Relaxed surfaces of V5Si4 (Pnma)

Miller indices refer to the conventional cell with roughly a = 6.2 Å, b = 12.0 Å, c = 6.2 Å. A slab's termination, or an adsorbate's site, needn't be the most stable one. Unless it was free, the lattice is the bulk crystal's, which may come from another functional.

A (010) slab (16 Si and 20 V atoms, net moment 0.9 μB), relaxed in r2SCAN:
36
Lattice="6.1813 0 0 0 6.2891 0 0 0 25.8244" pbc="T T F"
Si 1.935 3.155 7.353
Si 5.026 6.278 7.353
V 4.008 4.169 8.246
V 0.917 5.264 8.246
V 3.041 1.151 8.302
V 6.132 1.994 8.302
Si 5.892 3.908 9.806
Si 2.801 5.526 9.806
V 2.023 3.173 9.937
V 5.113 6.26 9.937
Si 1.202 0.87 9.952
Si 4.292 2.274 9.952
V 4.043 4.251 11.386
V 0.953 5.183 11.386
V 3.015 1.068 11.743
V 6.105 2.076 11.743
Si 1.973 3.357 12.481
Si 5.063 6.077 12.481
Si 1.118 0.212 13.343
Si 4.209 2.932 13.343
V 0.076 4.213 14.082
V 3.167 5.221 14.082
V 5.229 1.106 14.439
V 2.138 2.038 14.439
V 1.068 0.029 15.887
V 4.159 3.116 15.887
Si 1.889 4.015 15.873
Si 4.98 5.419 15.873
Si 3.38 0.763 16.018
Si 0.289 2.381 16.018
V 0.05 4.295 17.522
V 3.14 5.139 17.522
V 5.264 1.025 17.578
V 2.173 2.12 17.578
Si 1.155 0.011 18.471
Si 4.246 3.134 18.471

A (101) slab (48 Si and 60 V atoms, net moment 15.1 μB), relaxed in r2SCAN:
108
Lattice="8.8182 0 0 0 12.2107 0 0 0 28.3773" pbc="T T F"
Si 1.731 3.053 7.3
Si 6.764 3.053 7.988
Si 4.252 3.053 8.103
V 8.746 1.654 8.366
V 8.746 4.451 8.366
V 2.758 1.071 8.641
V 2.758 5.034 8.641
Si 4.681 6.738 8.638
Si 4.681 11.578 8.638
V 7.109 7.064 8.708
V 7.109 11.252 8.708
Si 0.796 6.647 8.896
Si 0.796 11.669 8.896
V 4.875 9.158 9.027
V 0.73 9.158 9.233
V 5.64 1.505 9.538
V 5.64 4.601 9.538
Si 1.497 3.053 9.681
V 2.762 7.659 9.891
Si 7.149 9.158 9.91
V 2.762 10.657 9.891
V 7.974 3.053 10.335
Si 7.785 0.583 10.419
Si 7.785 5.522 10.419
V 3.722 3.053 10.533
Si 3.742 0.432 10.785
Si 3.742 5.674 10.785
V 5.823 7.177 11.124
V 5.823 11.139 11.124
V 8.758 7.631 11.193
V 8.758 10.685 11.193
V 1.325 1.04 11.253
V 1.325 5.066 11.253
Si 4.183 9.158 11.36
Si 1.818 9.158 11.499
Si 5.962 3.053 11.581
Si 7.173 9.158 12.285
Si 0.129 3.053 12.559
Si 2.487 3.053 12.561
V 7.332 1.073 12.82
V 4.405 1.556 12.751
V 4.405 4.549 12.751
V 7.332 5.032 12.82
V 2.998 7.189 12.774
V 2.998 11.127 12.774
Si 0.594 6.596 13.242
Si 0.594 11.72 13.242
V 0.588 9.158 13.492
Si 5.35 6.587 13.567
V 5.132 9.158 13.56
Si 5.35 11.729 13.567
Si 6.002 3.053 13.986
V 1.447 1.553 14.163
V 1.447 4.553 14.163
V 7.372 7.658 14.214
V 7.372 10.658 14.214
Si 2.816 9.158 14.391
Si 3.468 0.482 14.81
V 3.686 3.053 14.818
Si 3.468 5.624 14.81
V 8.23 3.053 14.886
Si 8.224 0.491 15.136
Si 8.224 5.615 15.136
V 5.82 1.084 15.604
V 5.82 5.021 15.604
V 1.486 7.178 15.557
V 4.413 7.661 15.626
V 4.413 10.655 15.626
V 1.486 11.138 15.557
Si 6.331 9.158 15.816
Si 8.689 9.158 15.818
Si 1.645 3.053 16.093
Si 2.857 9.158 16.796
Si 7.001 3.053 16.878
Si 4.635 3.053 17.017
V 7.493 7.145 17.125
V 7.493 11.171 17.125
V 0.061 1.525 17.184
V 0.061 4.58 17.184
V 2.995 1.071 17.253
V 2.995 5.034 17.253
Si 5.076 6.537 17.593
Si 5.076 11.779 17.593
V 5.096 9.158 17.844
Si 1.034 6.689 17.958
V 0.844 9.158 18.043
Si 1.034 11.628 17.958
V 6.056 1.554 18.486
Si 1.67 3.053 18.467
V 6.056 4.551 18.486
Si 7.321 9.158 18.696
V 3.179 7.61 18.84
V 3.179 10.706 18.84
V 8.088 3.053 19.144
V 3.943 3.053 19.35
Si 8.022 0.542 19.481
Si 8.022 5.563 19.481
Si 4.137 0.633 19.739
V 1.709 0.959 19.669
V 1.709 5.147 19.669
Si 4.137 5.473 19.739
V 6.061 7.177 19.736
V 6.061 11.139 19.736
V 0.072 7.76 20.011
V 0.072 10.557 20.011
Si 4.566 9.158 20.275
Si 2.054 9.158 20.389
Si 7.088 9.158 21.077

A (031) slab (64 Si and 80 V atoms, net moment 0.5 μB), relaxed in r2SCAN:
144
Lattice="6.1813 0 0 0 22.4738 0 0 0 27.9271" pbc="T T F"
V 5.289 1.521 7.321
V 3.983 12.758 7.321
Si 4.228 10.037 7.355
Si 5.044 21.274 7.355
Si 4.302 3.866 7.494
Si 4.97 15.103 7.494
V 2.302 2.469 7.937
V 0.788 13.706 7.937
Si 3.357 0.206 8.079
V 2.09 10.886 8.139
Si 5.915 11.443 8.079
V 1.001 22.123 8.139
Si 4.981 6.341 8.174
Si 4.291 17.578 8.174
V 3.226 8.135 8.703
V 6.046 19.372 8.703
V 0.023 4.214 9.053
Si 1.06 6.544 9.062
V 5.921 8.893 9.095
V 3.068 15.451 9.053
Si 2.031 17.781 9.062
V 3.351 20.13 9.095
Si 0.37 1.752 9.284
V 3.108 5.117 9.348
Si 2.721 12.989 9.284
V 6.164 16.354 9.348
V 4.168 2.24 9.622
V 5.104 13.477 9.622
V 4.015 10.972 9.791
V 5.257 22.209 9.791
Si 1.894 9.641 10.249
Si 1.197 20.878 10.249
V 2.238 0.558 10.307
Si 1.97 3.135 10.298
V 0.852 11.795 10.307
Si 1.12 14.372 10.298
V 5.173 6.647 10.663
V 4.099 17.884 10.663
Si 4.117 8.803 10.906
Si 5.155 20.04 10.906
Si 4.877 4.131 11.01
Si 4.395 15.368 11.01
V 1.997 7.492 11.232
V 1.094 18.729 11.232
V 0.952 5.078 11.425
V 2.138 16.315 11.425
Si 4.273 0.733 11.714
Si 4.999 11.97 11.714
Si 3.278 5.554 11.829
Si 5.994 16.791 11.829
V 0.094 2.244 11.874
V 2.996 13.481 11.874
V 6.166 9.614 12.064
V 3.106 20.851 12.064
V 3.162 2.926 12.485
V 6.11 14.163 12.485
V 3.101 10.414 12.564
V 6.171 21.651 12.564
Si 2.046 0.596 12.716
Si 1.044 11.833 12.716
Si 0.152 7.095 12.753
Si 2.939 18.332 12.753
V 4.023 7.542 13.118
V 5.249 18.779 13.118
V 5.155 5.055 13.306
V 4.117 16.292 13.306
Si 1.839 8.466 13.631
Si 1.252 19.703 13.631
Si 1.095 3.774 13.688
Si 1.996 15.01 13.688
V 2.013 5.951 13.84
V 1.078 17.188 13.84
V 4.168 0.684 14.087
V 5.103 11.92 14.087
Si 5.086 2.861 14.239
Si 4.186 14.098 14.239
Si 4.93 9.405 14.296
Si 4.342 20.642 14.296
V 1.027 1.579 14.621
V 2.064 12.816 14.621
V 0.932 10.33 14.81
V 2.159 21.567 14.81
Si 4.135 6.039 15.211
Si 3.242 10.777 15.174
Si 5.137 17.275 15.211
Si 6.03 22.013 15.174
V 3.019 3.709 15.442
V 0.01 7.458 15.363
V 0.071 14.946 15.442
V 3.08 18.695 15.363
V 3.076 8.257 15.863
V 0.015 19.494 15.863
Si 2.903 1.08 16.098
V 6.087 4.39 16.053
Si 0.187 12.317 16.098
V 3.185 15.627 16.053
Si 1.909 5.901 16.213
Si 1.182 17.138 16.213
V 5.229 1.557 16.502
V 4.043 12.793 16.502
V 5.088 10.38 16.695
V 4.184 21.617 16.695
Si 1.304 2.503 16.918
Si 1.787 13.74 16.918
Si 1.026 9.068 17.021
Si 2.064 20.305 17.021
V 2.082 11.225 17.265
V 1.008 22.462 17.265
Si 4.211 3.499 17.629
V 3.943 6.076 17.621
Si 5.061 14.736 17.629
V 5.329 17.313 17.621
Si 4.985 8.23 17.678
Si 4.287 19.467 17.678
V 0.925 6.899 18.136
V 2.166 18.136 18.136
V 2.013 4.395 18.305
V 1.078 15.631 18.305
V 3.073 1.517 18.579
Si 5.811 4.882 18.643
V 0.018 12.754 18.579
Si 3.461 16.119 18.643
V 2.83 8.978 18.833
V 0.26 20.215 18.833
Si 5.121 0.091 18.866
V 6.158 2.42 18.874
Si 4.151 11.328 18.866
V 3.114 13.657 18.874
V 0.135 9.737 19.224
V 2.956 20.974 19.224
Si 1.2 0.294 19.753
Si 2.824 6.429 19.848
V 5.181 6.985 19.788
Si 1.89 11.53 19.753
Si 0.267 17.666 19.848
V 4.091 18.222 19.788
V 3.879 4.165 19.99
V 5.393 15.402 19.99
Si 1.879 2.769 20.433
Si 1.211 14.006 20.433
V 0.892 5.114 20.606
Si 1.137 7.834 20.572
V 2.199 16.351 20.606
Si 1.954 19.071 20.572

A (100) slab (32 Si and 40 V atoms, net moment 2.4 μB), relaxed in r2SCAN:
72
Lattice="6.2891 0 0 0 12.2107 0 0 0 26.7995" pbc="T T F"
Si 0.513 3.053 7.355
V 5.046 1.198 7.686
V 5.046 4.907 7.686
V 2.944 3.053 8.185
Si 2.782 0.509 8.252
Si 2.782 5.596 8.252
Si 2.079 9.158 8.313
V 4.099 7.591 8.376
V 4.099 10.725 8.376
Si 6.194 6.669 9.026
Si 6.194 11.647 9.026
Si 5.213 3.053 9.209
V 6.104 9.158 9.286
V 0.994 1.594 9.386
V 0.994 4.511 9.386
Si 3.662 9.158 10.092
V 2.069 7.12 10.255
V 2.069 11.196 10.255
V 4.252 1.025 10.359
V 4.252 5.081 10.359
Si 2.543 3.053 10.518
V 0.1 3.053 11.34
V 5.225 7.667 11.255
V 5.225 10.65 11.255
Si 0.209 0.441 11.406
Si 0.209 5.664 11.406
Si 1.005 9.158 11.428
Si 4.149 3.053 12.202
Si 3.383 6.579 12.309
Si 3.383 11.737 12.309
V 2.082 1.542 12.393
V 2.082 4.563 12.393
V 3.213 9.158 12.415
Si 5.646 9.158 13.133
V 1.116 7.195 13.325
V 1.116 11.121 13.325
V 5.174 1.09 13.475
V 5.174 5.016 13.475
Si 0.644 3.053 13.666
V 3.076 3.053 14.384
V 4.207 7.648 14.406
V 4.207 10.669 14.406
Si 2.906 0.474 14.491
Si 2.906 5.632 14.491
Si 2.14 9.158 14.598
Si 5.284 3.053 15.372
Si 6.08 6.547 15.394
Si 6.08 11.769 15.394
V 1.065 1.561 15.545
V 1.065 4.544 15.545
V 6.189 9.158 15.46
Si 3.746 9.158 16.282
V 2.037 7.13 16.44
V 2.037 11.186 16.44
V 4.22 1.015 16.544
V 4.22 5.091 16.544
Si 2.627 3.053 16.708
V 5.295 7.7 17.413
V 5.295 10.616 17.413
V 0.185 3.053 17.513
Si 1.076 9.158 17.591
Si 0.095 0.564 17.773
Si 0.095 5.542 17.773
V 2.19 1.485 18.424
V 2.19 4.62 18.424
Si 4.21 3.053 18.486
Si 3.507 6.615 18.548
Si 3.507 11.701 18.548
V 3.345 9.158 18.615
V 1.243 7.304 19.113
V 1.243 11.012 19.113
Si 5.776 9.158 19.445

A (011) slab (32 Si and 40 V atoms, net moment 10.3 μB), relaxed in r2SCAN:
72
Lattice="6.1813 0 0 0 13.7351 0 0 0 24.8929" pbc="T T F"
Si 2.069 4.039 7.234
Si 1.022 10.907 7.234
Si 4.318 0.756 7.306
Si 4.954 7.623 7.306
V 0.122 5.562 7.614
V 2.968 12.43 7.614
V 2.133 1.235 8.347
V 0.958 8.103 8.347
V 3.9 3.108 8.49
V 3.162 5.998 8.469
V 5.372 9.975 8.49
V 6.11 12.865 8.469
Si 5.941 1.675 8.634
Si 3.331 8.543 8.634
V 1.033 3.617 9.42
V 2.058 10.484 9.42
Si 5.074 4.863 9.653
Si 4.198 11.731 9.653
Si 1.085 6.005 9.783
Si 2.006 12.872 9.783
V 4.143 0.433 9.912
V 5.129 7.3 9.912
Si 2.837 2.399 10.483
Si 0.254 9.267 10.483
V 0.858 0.979 10.765
V 2.233 7.846 10.765
V 5.181 2.663 10.956
V 4.091 9.531 10.956
V 3.045 4.971 11.114
V 0.046 11.838 11.114
Si 1.185 3.191 11.937
Si 1.905 10.058 11.937
V 6.09 5.335 11.963
V 3.182 12.202 11.963
Si 5.042 0.279 12.095
Si 4.23 7.147 12.095
Si 1.951 6.588 12.798
Si 1.14 13.456 12.798
V 3 1.533 12.929
V 0.091 8.4 12.929
Si 4.276 3.677 12.956
Si 4.996 10.545 12.956
V 6.136 1.897 13.779
V 3.136 8.764 13.779
V 2.091 4.204 13.937
V 1 11.072 13.937
V 3.949 5.889 14.128
V 5.323 12.756 14.128
Si 5.927 4.468 14.41
Si 3.345 11.336 14.41
V 1.052 6.435 14.981
V 2.039 13.303 14.981
Si 4.175 0.863 15.11
Si 5.097 7.731 15.11
Si 1.983 2.004 15.24
Si 1.108 8.872 15.24
V 4.124 3.251 15.473
V 5.148 10.119 15.473
Si 2.851 5.192 16.259
Si 0.24 12.06 16.259
V 0.071 0.87 16.424
V 0.809 3.76 16.403
V 3.02 7.737 16.424
V 2.281 10.627 16.403
V 5.223 5.632 16.546
V 4.049 12.5 16.546
V 3.213 1.306 17.279
V 6.059 8.173 17.279
Si 1.228 6.112 17.587
Si 1.863 12.98 17.587
Si 5.16 2.829 17.659
Si 4.112 9.696 17.659

A (021) slab (48 Si and 60 V atoms, net moment 7.9 μB), relaxed in r2SCAN:
108
Lattice="6.1813 0 0 0 17.5303 0 0 0 26.9277" pbc="T T F"
Si 5.019 5.537 7.224
Si 2.82 14.868 7.24
Si 4.243 2.024 7.367
V 5.314 8.129 7.645
V 3.816 12.714 7.714
Si 1.822 11.169 7.801
V 3.13 17.33 7.766
Si 4.098 10.266 8.041
V 5.128 15.073 7.976
Si 1.997 1.994 8.237
V 0.938 6.286 8.193
Si 3.31 6.74 8.192
V 6.085 0.59 8.299
V 6.054 3.523 8.264
V 1.057 13.433 8.315
V 2.111 8.854 8.446
Si 1.135 15.928 8.485
V 3.269 4.197 8.807
V 0.002 10.78 9.518
Si 5.111 13.198 9.621
Si 4.389 16.653 9.595
Si 0.226 8.167 9.746
V 5.19 6.059 9.798
V 4.088 1.697 9.851
V 4.056 8.558 10.026
Si 1.136 4.712 10.058
V 2.973 14.614 10.061
V 3.178 11.467 10.171
V 2.117 17.502 10.181
Si 5.116 3.748 10.514
V 2.155 6.809 10.475
V 1.049 2.403 10.553
Si 1.108 12.837 10.638
Si 5.971 0.354 10.735
V 6.165 15.22 10.799
Si 1.898 9.35 10.892
Si 4.964 10.139 11.654
V 3.053 4.306 11.763
Si 2.897 1.675 11.936
Si 4.221 6.693 11.857
V 5.176 12.654 11.971
V 4.078 17.105 12.041
Si 1.995 15.755 12.146
V 5.209 2.047 12.389
V 6.141 5.006 12.409
V 0.07 8.091 12.397
V 0.965 10.946 12.432
Si 4.205 14.76 12.503
V 2.085 13.441 12.726
V 1.058 0.321 12.755
Si 2.022 6.37 12.831
Si 3.301 11.341 12.827
V 3.157 8.72 13.012
Si 1.208 2.848 13.055
Si 4.299 3.661 13.872
V 0.067 15.319 13.916
Si 5.113 0.139 14.097
Si 0.211 12.698 14.101
V 4.149 6.188 14.173
V 5.176 10.598 14.202
Si 1.114 9.28 14.425
V 3.051 1.503 14.519
V 2.119 4.462 14.538
V 4.055 13.093 14.496
V 3.161 15.948 14.531
Si 5.086 8.284 14.782
V 0.988 6.935 14.886
Si 5.987 4.834 14.992
V 2.085 11.385 14.956
Si 1.13 17.346 15.071
V 6.143 2.203 15.164
Si 1.873 13.901 15.274
Si 4.988 14.689 16.036
V 3.074 8.819 16.128
Si 2.88 6.154 16.193
Si 4.199 11.202 16.29
Si 2.025 2.761 16.414
V 4.139 4.106 16.374
V 5.246 17.23 16.453
V 5.207 6.537 16.746
V 0.087 12.572 16.756
Si 4.226 1.797 16.869
V 6.064 9.426 16.867
V 0.965 15.481 16.901
V 2.099 0.45 17.129
V 0.997 4.812 17.077
Si 3.317 15.872 17.182
Si 1.299 7.386 17.332
Si 2.021 10.841 17.307
V 3.093 13.259 17.409
V 0.179 2.312 18.121
Si 4.226 8.112 18.443
V 5.202 15.185 18.482
V 2.994 5.919 18.628
V 4.148 10.606 18.612
V 4.029 0.223 18.735
V 2.964 2.986 18.664
Si 5.088 4.515 18.69
Si 0.22 17.299 18.736
Si 1.008 13.773 18.886
V 2.037 8.966 18.951
Si 4.913 12.87 19.127
V 0.039 6.709 19.162
V 0.725 11.325 19.214
V 2.224 15.91 19.282
Si 1.152 4.485 19.561
Si 1.929 0.971 19.703
Si 5.91 9.171 19.688

A (121) slab (48 Si and 60 V atoms, net moment 10.9 μB), relaxed in r2SCAN:
108
Lattice="8.8182 0 0 -0.1524 15.0612 0 0 0 24.8219" pbc="T T F"
Si 7.083 13.881 7.039
Si 6.826 5.888 7.44
Si 3.301 9.066 7.351
V 0.007 0.592 7.483
Si 4.53 5.955 7.576
Si 7.983 9.268 7.636
Si 7.897 2.743 7.78
V 5.712 8.211 7.821
V 7.146 11.477 7.888
V 6.044 0.957 7.969
Si 3.68 2.214 8.012
V 5.696 3.71 8.128
V 0.463 13.295 8.213
V 5.09 13.193 8.369
Si 1.463 5.286 8.528
V 8.62 7.085 8.479
V 1.371 10.051 8.742
Si 2.746 12.472 8.662
V 2.916 7.323 8.969
V 4.357 10.491 8.964
V 2.889 14.998 9.033
V 1.35 2.77 9.115
V 8.007 4.697 9.338
V 3.645 4.536 9.377
V 7.302 13.876 9.596
Si 0.67 0.285 9.668
V 5.777 6.24 9.759
Si 8.62 11.705 9.912
Si 5.209 15.031 10.035
V 7.296 1.719 10.113
Si 6.206 11.688 10.053
Si 4.943 8.462 10.163
V 7.342 9.339 10.162
Si 0.86 8.211 10.312
V 4.354 2.107 10.414
Si 5.962 3.949 10.436
Si 2.7 11.118 10.679
Si 7.801 6.796 10.821
V 4.27 12.938 10.857
V 1.339 5.708 11.137
V 1.389 13.394 11.097
Si 0.113 3.399 11.215
Si 2.488 3.409 11.211
Si 3.733 6.556 11.16
V 2.877 8.773 11.444
Si 3.476 0.026 11.511
V 1.442 1.252 11.7
V 4.957 10.455 11.72
Si 8.037 14.876 11.68
V 0.665 10.357 11.759
V 4.37 4.536 12.177
Si 5.973 2.569 12.291
V 7.355 12.415 12.271
V 7.336 4.895 12.43
V 5.815 7.586 12.392
Si 7.178 9.911 12.531
V 5.796 0.066 12.551
V -0.038 7.944 12.645
V 8.194 2.026 13.101
V 3.668 2.124 13.063
V 2.891 11.229 13.122
Si 4.962 12.666 13.142
Si 0.857 12.454 13.31
V 1.456 3.707 13.378
Si 1.845 9.071 13.611
Si 4.22 9.082 13.606
Si 0.6 5.924 13.662
V 2.994 6.772 13.685
V 2.791 14.148 13.725
Si 5.35 5.684 14.001
V -0.09 14.604 13.965
Si 1.633 1.363 14.143
Si 7.189 8.532 14.386
V -0.021 10.374 14.408
Si 3.472 4.269 14.51
V 5.809 3.142 14.659
Si 8.208 4.019 14.658
V 5.855 10.761 14.709
Si 6.945 0.793 14.769
Si 7.789 12.51 14.787
Si 4.531 0.776 14.91
V 7.374 6.241 15.063
Si 3.663 12.196 15.154
V 5.697 13.665 15.226
V 0.688 7.944 15.445
V 5.144 7.784 15.484
V 2.983 9.71 15.707
V 1.292 12.543 15.788
V 8.794 1.989 15.858
V 1.417 5.157 15.853
V 2.962 2.429 16.08
Si 1.587 0.008 16.16
V 4.531 5.396 16.342
Si 2.87 7.194 16.294
V 7.908 14.349 16.453
V 3.717 14.247 16.609
V 7.455 8.77 16.694
Si 0.653 10.266 16.81
V 6.005 1.003 16.934
V 7.107 11.523 16.853
V 7.439 4.27 17
Si 5.254 9.738 17.042
Si 5.168 3.212 17.186
Si 8.621 6.526 17.246
V 4.326 11.888 17.339
Si 6.325 6.593 17.382
Si 1.032 3.414 17.471
Si 5.915 13.66 17.783

A (120) slab (48 Si and 60 V atoms, net moment 17 μB), relaxed in r2SCAN:
108
Lattice="6.2891 0 0 0 17.3763 0 0 0 27.2938" pbc="T T F"
Si 0.742 12.87 6.969
Si 0.246 16.556 7.532
V 0.942 10.42 7.647
V 1.82 14.875 7.68
Si 2.125 3.708 7.942
V 3 12.511 7.878
V 1.986 0.905 8.187
Si 6.26 8.164 8.2
Si 5.328 11.917 8.215
Si 3.728 7.174 8.251
V 4.298 9.669 8.311
V 5.281 14.481 8.593
V 6.206 3.125 8.706
Si 3.454 16.353 8.675
Si 3.872 2.431 8.787
V 1.286 5.966 8.754
V 4.138 4.839 8.939
V 5.295 0.5 8.983
Si 2.431 10.761 9.451
V 1.048 12.742 9.593
V 2.037 8.339 9.705
Si 2.964 14.183 9.728
V 0 10.219 9.961
V 1.151 16.064 10.013
Si 0.951 1.501 10.207
Si 6.037 4.952 10.381
V 5.175 7.428 10.372
Si 3 6.188 10.502
V 4.255 12.208 10.617
V 3.226 0.806 10.681
V 2.054 3.72 10.662
Si 4.039 9.63 10.733
V 5.183 2.681 10.994
Si 6.041 14.203 10.985
V 4.195 15.728 11.042
Si 5.633 0.263 11.33
Si 0.662 8.582 11.689
V 1.084 6.182 11.938
V 2.036 10.517 11.882
Si 0.198 11.984 11.858
V 3.063 8.026 12.246
V 2.025 13.87 12.158
Si 2.125 16.621 12.257
V 4.287 5.101 12.355
Si 3.366 2.653 12.519
Si 0.239 3.921 12.592
V 1.128 1.496 12.834
Si 5.305 7.387 12.91
V 5.196 10.069 12.908
V 6.185 15.956 12.917
V 4.154 0.404 13.236
Si 3.379 11.988 13.162
V 5.218 13.469 13.216
Si 3.76 15.397 13.416
Si 2.53 6.377 13.878
V 2.135 3.993 14.058
V 1.071 8.305 14.078
Si 2.91 9.786 14.132
V 0.104 5.818 14.377
V 1.093 11.705 14.386
Si 0.984 14.388 14.384
V 5.161 2.902 14.46
Si 6.05 0.476 14.702
Si 2.923 1.745 14.774
V 2.002 16.673 14.939
Si 4.164 5.153 15.037
V 3.226 13.749 15.048
V 4.264 7.904 15.136
Si 6.091 9.79 15.435
V 4.254 11.257 15.411
V 5.205 15.592 15.356
Si 5.627 13.192 15.605
Si 0.656 4.135 15.964
V 1.106 1.717 16.3
V 2.094 6.047 16.252
Si 0.248 7.571 16.309
V 4.235 0.678 16.632
V 3.063 3.592 16.612
Si 2.25 12.144 16.561
V 2.034 9.566 16.677
Si 3.289 15.586 16.792
V 1.114 14.346 16.922
Si 0.252 16.822 16.913
Si 5.338 2.896 17.087
V 5.138 5.71 17.281
V 0 11.556 17.333
Si 3.325 7.591 17.566
V 4.252 13.435 17.589
V 5.241 9.032 17.701
Si 3.858 11.013 17.843
V 0.994 3.898 18.311
V 2.151 16.936 18.355
Si 2.417 1.966 18.507
V 5.003 15.808 18.539
V 0.083 1.273 18.588
Si 2.835 5.421 18.619
V 1.008 7.293 18.701
V 1.991 12.105 18.983
Si 2.561 14.6 19.043
V 4.303 3.493 19.106
Si 0.961 9.857 19.079
Si 0.029 13.61 19.094
Si 4.164 0.69 19.352
V 3.289 9.263 19.416
V 4.469 6.899 19.613
V 5.347 11.354 19.646
Si 6.043 5.218 19.761
Si 5.547 8.904 20.325

A (001) slab (32 Si and 40 V atoms, net moment 6.1 μB), relaxed in r2SCAN:
72
Lattice="6.1813 0 0 0 12.2107 0 0 0 26.9543" pbc="T T F"
Si 0.968 6.395 7.401
Si 0.968 11.921 7.401
V 0.944 9.158 7.458
Si 3.449 9.158 7.772
Si 0.823 3.053 8.251
V 5.35 7.66 8.343
V 5.35 10.656 8.343
V 2.623 1.334 8.492
V 2.623 4.771 8.492
Si 4.458 3.053 9.083
V 2.022 7.66 9.241
V 2.022 10.656 9.241
V 6.165 0.962 9.451
V 6.165 5.144 9.451
Si 0.223 9.158 9.845
Si 4.127 6.547 9.994
Si 4.127 11.769 9.994
V 4.091 9.158 10.244
V 2.105 3.053 10.422
Si 2.004 0.438 10.674
Si 2.004 5.667 10.674
Si 5.965 3.053 10.947
V 4.113 1.557 11.352
V 4.113 4.548 11.352
V 0.028 7.143 11.43
Si 1.955 9.158 11.361
V 0.028 11.174 11.43
V 3.177 7.188 12.353
Si 4.978 9.158 12.441
V 3.177 11.128 12.353
V 0.979 1.573 12.477
V 0.979 4.532 12.477
Si 2.88 3.053 12.841
Si 5.062 0.476 13.247
Si 5.062 5.63 13.247
V 5.209 3.053 13.401
V 0.973 9.158 13.553
Si 1.119 6.581 13.707
Si 1.119 11.735 13.707
Si 3.302 9.158 14.113
Si 1.203 3.053 14.513
V 5.202 7.679 14.478
V 5.202 10.637 14.478
V 3.005 1.082 14.602
V 3.005 5.023 14.602
V 6.153 1.037 15.524
V 6.153 5.068 15.524
Si 4.227 3.053 15.594
V 2.068 7.663 15.603
V 2.068 10.654 15.603
Si 0.216 9.158 16.007
Si 4.177 6.544 16.281
Si 4.177 11.773 16.281
V 4.076 9.158 16.532
V 2.091 3.053 16.711
Si 2.054 0.442 16.961
Si 2.054 5.663 16.961
Si 5.958 3.053 17.109
V 0.017 7.067 17.504
V 0.017 11.249 17.504
V 4.16 1.555 17.713
V 4.16 4.55 17.713
Si 1.723 9.158 17.871
V 3.559 7.44 18.463
V 3.559 10.876 18.463
V 0.831 1.555 18.612
V 0.831 4.551 18.612
Si 5.358 9.158 18.704
Si 2.733 3.053 19.183
V 5.237 3.053 19.497
Si 5.213 0.29 19.553
Si 5.213 5.815 19.553

A (110) slab (32 Si and 40 V atoms, net moment 3.8 μB), relaxed in r2SCAN:
72
Lattice="6.2891 0 0 0 13.6861 0 0 0 26.2024" pbc="T T F"
Si 2.09 12.028 7.344
V 4.109 13.231 8.092
V 6.19 11.447 8.169
Si 0.257 7.438 8.326
V 1.963 9.261 8.414
Si 3.838 10.857 8.396
V 5.034 2.209 8.523
Si 2.764 1.391 8.739
Si 0.621 3.87 8.886
V 1.877 5.901 8.933
Si 6.253 0.077 8.954
V 5.306 9.156 9.284
Si 3.45 7.648 9.489
V 2.996 3.673 9.784
V 2.116 12.78 9.872
V 5.294 5.87 9.973
Si 0.959 10.509 10.133
V 1.002 1.817 10.272
V 5.154 11.859 10.407
Si 5.285 3.374 10.632
V 1.153 7.808 10.842
V 3.234 10.007 10.785
V 4.267 0.954 10.865
Si 2.952 5.909 11.115
V 1.022 4.534 11.444
Si 0.205 13.557 11.512
Si 5.633 9.698 11.583
Si 2.526 2.659 11.909
V 4.196 7.773 11.923
Si 3.391 12.342 11.924
Si 6.059 6.369 12.367
V 0.073 2.278 12.577
V 1.129 11.353 12.589
V 4.256 4.447 12.66
Si 2.156 9.043 12.787
V 2.11 0.442 12.876
V 4.179 10.452 13.326
Si 4.133 1.851 13.416
V 2.033 6.447 13.542
V 6.216 8.616 13.625
V 5.16 13.228 13.613
Si 0.23 4.525 13.835
V 2.093 3.121 14.28
Si 3.763 8.236 14.293
Si 2.898 12.238 14.278
Si 0.656 1.197 14.62
Si 6.084 11.024 14.691
V 5.267 6.36 14.758
Si 3.337 4.985 15.087
V 2.022 9.941 15.337
V 3.056 0.888 15.418
V 5.136 3.086 15.361
Si 1.004 7.52 15.571
V 1.135 12.722 15.795
V 5.287 9.077 15.931
Si 5.33 0.386 16.069
V 0.995 5.024 16.23
V 4.173 11.801 16.33
V 3.293 7.221 16.418
Si 2.839 3.247 16.713
V 0.984 1.738 16.918
Si 0.036 10.817 17.248
V 4.412 4.993 17.269
Si 5.668 7.024 17.317
Si 3.525 9.504 17.463
V 1.255 8.686 17.679
Si 2.452 0.037 17.806
V 4.326 1.633 17.788
Si 6.032 3.456 17.876
V 0.099 13.134 18.033
V 2.18 11.35 18.11
Si 4.199 12.553 18.858
